Relaxed surfaces of Be4SeS3 (P-43m)

Miller indices refer to the conventional cell with roughly a = 4.9 Å. A slab's termination, or an adsorbate's site, needn't be the most stable one. Unless it was free, the lattice is the bulk crystal's, which may come from another functional.

A (110) slab (12 Be, 9 S and 3 Se atoms), relaxed in r2SCAN+rVV10 with the first 8 atoms held:
24
Lattice="4.9308 0 0 0 6.9733 0 0 0 22.6624" pbc="T T F"
Se 0 0 10.437
Be 3.666 1.789 10.437
S 0 3.487 10.437
Be 3.666 5.184 10.437
Be 1.265 3.487 12.134
Be 1.265 0 12.226
S 2.465 1.743 12.18
S 2.465 5.23 12.18
Se 0.064 3.487 6.742
S 0.026 0 6.897
Be 3.987 1.706 7.355
Be 3.987 5.267 7.355
Be 1.259 0 8.593
Be 1.224 3.487 8.648
S 2.45 1.754 8.699
S 2.45 5.219 8.699
S 4.916 0 13.927
Se 4.92 3.487 13.948
Be 3.651 1.69 13.972
Be 3.651 5.283 13.972
Be 1.518 0 15.284
Be 1.631 3.487 15.328
S 2.513 1.71 15.732
S 2.513 5.264 15.732

A (210) slab (40 Be, 30 S and 10 Se atoms), relaxed in r2SCAN+rVV10:
80
Lattice="9.8617 0 0 0 11.0257 0 0 0 24.9257" pbc="T T F"
S 0.029 3.254 6.832
S 2.542 8.888 6.825
Be 1.65 10.326 7.739
Be 9.012 4.663 7.795
Se 0.02 6.625 7.841
Se 5.083 6.667 7.751
S 7.405 1.109 7.915
S 2.523 1.102 8
Be 3.505 5.491 8.13
Be 5.859 0.059 8.257
Be 1.159 2.645 8.321
Be 3.565 8.288 8.374
Be 6.547 2.621 8.921
Be 8.905 8.107 8.948
S 9.836 9.928 9.079
S 2.356 4.399 9.22
S 7.405 4.423 9.158
S 4.809 9.863 9.278
Be 6.12 6.065 9.634
Be 3.509 0.535 9.687
Be 8.568 0.49 9.67
Be 1.137 6.11 9.685
Se 4.888 2.22 10.235
Se 9.835 2.188 10.238
S 2.432 7.712 10.212
S 7.351 7.715 10.237
Be 1.239 9.387 10.726
Be 3.623 3.95 10.837
Be 6.18 9.391 10.827
Be 8.586 3.881 10.853
S 4.904 5.535 11.312
S 2.399 0.005 11.386
S 7.371 0.002 11.369
S 9.81 5.521 11.365
Be 3.616 7.129 11.855
Be 8.542 7.112 11.91
Be 1.197 1.632 11.963
Be 6.16 1.631 11.975
Se 9.819 8.828 12.43
S 2.425 3.309 12.453
S 7.356 3.307 12.472
Se 4.888 8.813 12.495
Be 1.229 4.985 12.951
Be 6.127 4.983 12.963
Be 3.611 10.529 13.016
Be 8.546 10.512 13.071
S 7.33 6.611 13.539
S 4.879 1.094 13.56
S 9.835 1.08 13.614
S 2.44 6.613 13.556
Be 3.655 2.734 14.073
Be 8.554 2.665 14.088
Be 1.249 8.25 14.099
Be 6.169 8.254 14.2
Se 4.904 4.427 14.688
Se 9.819 4.396 14.691
S 2.42 9.926 14.688
S 7.363 9.929 14.713
Be 6.068 0.506 15.24
Be 8.439 6.08 15.239
Be 1.19 0.55 15.292
Be 3.638 6.125 15.256
S 9.739 7.778 15.648
S 7.287 2.216 15.705
S 2.475 2.193 15.767
S 4.905 7.713 15.846
Be 1.616 3.994 16.005
Be 3.974 9.534 15.978
Be 6.09 3.97 16.605
Be 8.496 9.353 16.551
Be 0.928 6.556 16.669
Be 8.436 1.124 16.796
S 7.454 5.513 16.925
S 2.474 5.506 17.011
Be 4.081 1.952 17.13
Se 4.951 11.016 17.085
Be 6.581 7.315 17.187
Se 0.152 10.974 17.175
S 4.96 3.361 18.094
S 7.473 8.753 18.1

A (331) slab (36 Be, 27 S and 9 Se atoms), relaxed in r2SCAN+rVV10 with the first 24 atoms held:
72
Lattice="6.9733 0 0 3.4866 15.1979 0 0 0 23.2697" pbc="T T F"
Be 6.973 14.44 10.344
Be 1.789 6.767 10.373
Be 5.184 6.767 10.373
Be 3.487 14.419 10.433
S 1.743 0.4 10.664
S 5.23 0.4 10.664
S 3.487 7.999 10.664
Se 6.973 7.999 10.664
Be 3.487 4.042 11.475
Be 5.184 11.567 11.505
Be 8.762 11.567 11.505
Be 6.973 4.02 11.564
S 1.743 5.199 11.795
S 5.23 5.199 11.795
S 3.487 12.798 11.795
Se 6.973 12.798 11.795
Be 1.697 1.168 12.636
Be 5.276 1.168 12.636
Be 3.487 8.841 12.606
Be 6.973 8.82 12.695
Se 3.487 2.4 12.926
S 6.973 2.4 12.926
S 5.23 9.999 12.926
S 8.717 9.999 12.926
Se 3.487 8.914 7.029
S 1.775 1.24 7.178
S 5.198 1.24 7.178
S 6.973 8.831 7.168
Be 3.487 0.211 7.392
Be 6.973 0.324 7.376
Be 5.263 7.827 7.404
Be 8.683 7.827 7.404
Se 3.487 13.512 8.141
S 1.764 5.958 8.25
S 5.21 5.958 8.25
S 6.973 13.541 8.26
Be 3.487 4.892 8.509
Be 6.973 4.995 8.515
Be 5.282 12.473 8.566
Be 8.665 12.473 8.566
Be 1.799 1.921 9.208
Be 5.174 1.921 9.208
Be 3.487 9.551 9.224
Be 6.973 9.596 9.166
S 3.487 3.159 9.471
Se 6.973 3.152 9.47
S 5.226 10.732 9.494
S 8.721 10.732 9.494
Be 1.692 5.941 13.937
Be 5.281 5.941 13.937
Be 3.487 13.615 13.925
S 6.973 7.191 14.039
Be 6.973 13.605 13.99
S 5.224 14.801 14.019
S 8.722 14.801 14.019
Se 3.487 7.194 14.057
Be 6.973 3.329 15.115
Be 5.276 10.908 15.11
Be 8.671 10.908 15.11
Be 3.487 3.357 15.159
S 1.726 4.439 15.262
S 5.247 4.439 15.262
S 6.973 12.048 15.255
Se 3.487 12.102 15.406
Be 1.778 0.82 15.702
Be 5.196 0.82 15.702
Be 6.973 8.419 15.723
Be 3.487 8.523 15.785
S 3.487 1.622 16.356
S 5.262 9.242 16.386
S 8.684 9.242 16.386
Se 6.973 1.605 16.541

A (211) slab (24 Be, 18 S and 6 Se atoms), relaxed in r2SCAN+rVV10 with the first 20 atoms held:
48
Lattice="6.9733 0 0 0 8.5405 0 0 0 26.0045" pbc="T T F"
S 1.743 0 11.002
S 5.23 0 11.002
Be 1.697 2.116 10.976
Be 5.276 2.116 10.976
S 0 2.847 12.009
Se 3.487 2.847 12.009
Be 3.487 5.038 12.009
Be 0 4.963 12.062
S 1.743 5.694 13.016
S 5.23 5.694 13.016
Be 1.789 7.81 12.989
Be 5.184 7.81 12.989
Se 0 0 14.022
S 3.487 0 14.022
Be 0 2.191 14.022
Be 3.487 2.116 14.075
S 1.743 2.847 15.029
S 5.23 2.847 15.029
Be 1.697 4.963 15.002
Be 5.276 4.963 15.002
S 1.71 5.636 6.919
Be 1.676 7.52 7.435
Se 3.596 8.444 7.8
S 6.942 8.522 7.965
Be 0.073 1.89 8.381
Be 3.448 1.886 8.393
Be 1.789 5.018 8.764
S 5.236 2.838 8.914
S 1.756 2.86 8.97
Be 5.154 4.843 9.374
Be 3.507 7.858 9.937
Be 6.958 7.921 9.949
Se 0.013 5.696 9.987
S 3.454 5.707 10.007
S 0.01 5.695 16.041
Be 3.401 8.043 16.006
Se 3.492 5.707 16.145
Be 0.097 7.847 16.11
S 5.239 0.047 16.956
Be 1.769 2.089 17.061
Be 5.209 2.193 17.143
S 1.764 8.526 17.106
Be 6.588 4.78 17.846
Be 4.65 6.98 17.869
Be 3.88 4.554 18.011
S 3.47 2.668 18.136
Se 0.044 2.786 18.262
S 5.19 5.614 19.135

A (110) slab (24 Be, 18 S and 6 Se atoms), relaxed in r2SCAN+rVV10:
48
Lattice="6.9733 0 0 0 9.8617 0 0 0 24.4516" pbc="T T F"
S 1.775 7.407 6.923
S 5.198 7.407 6.923
Be 0 8.214 7.338
Be 3.487 8.324 7.389
Se 0 4.837 8.536
Se 0 0.154 8.591
Be 1.786 6.09 8.617
Be 5.187 6.09 8.617
S 3.487 0.102 8.705
S 3.487 4.93 8.657
Be 1.798 1.12 9.174
Be 5.176 1.12 9.174
Be 3.487 3.81 10.341
Be 0 3.814 10.414
S 1.725 7.455 10.432
S 5.248 7.455 10.432
S 1.743 2.57 10.536
S 5.23 2.57 10.536
Be 3.487 8.584 10.515
Be 0 8.642 10.57
S 0 0.081 12.241
Se 3.487 0.075 12.241
S 0 5.012 12.211
Se 3.487 5.006 12.21
Be 1.692 6.282 12.165
Be 5.281 6.282 12.165
Be 1.692 1.351 12.287
Be 5.281 1.351 12.287
Be 0 3.711 13.881
Be 3.487 3.653 13.936
S 1.743 7.501 13.916
S 5.23 7.501 13.916
S 1.725 2.524 14.02
S 5.248 2.524 14.02
Be 0 8.745 14.038
Be 3.487 8.741 14.111
Be 1.798 6.051 15.277
Be 5.176 6.051 15.277
S 3.487 5.033 15.747
S 3.487 -0.001 15.795
Be 1.786 1.159 15.835
Be 5.187 1.159 15.835
Se 0 5.085 15.861
Se 0 9.768 15.916
Be 0 3.283 17.114
Be 3.487 3.393 17.063
S 1.775 2.476 17.528
S 5.198 2.476 17.528
